Relaxed structures from a DFT study of gaseous NHF2; name: difluoroamine

They can include metastable forms and fragments. An ion may have rearranged or come apart. Learned potentials proposed many of the starting structures.

The neutral form of NHF2 (2 F, 1 H and 1 N atoms, singlet), relaxed in ωB97X-D3(BJ):
4
pbc="F F F"
N -0.295 -0.113 -0.291
H 0.588 -0.566 -0.552
F 0.119 1.206 -0.183
F -0.412 -0.526 1.027

The cation of NHF2 (2 F, 1 H and 1 N atoms, charge +1, doublet), relaxed in ωB97X-D3(BJ):
4
pbc="F F F"
N -0.113 -0.061 -0.123
H 0.499 -0.662 -0.716
F 0.027 1.201 -0.204
F -0.413 -0.479 1.042

The anion of NHF2 (2 F, 1 H and 1 N atoms, charge -1, doublet), relaxed in ωB97X-D3(BJ):
4
pbc="F F F"
N -0.081 0.826 0.333
H -0.106 -0.288 0.288
F 0.36 1.161 -0.954
F -0.173 -1.699 0.333
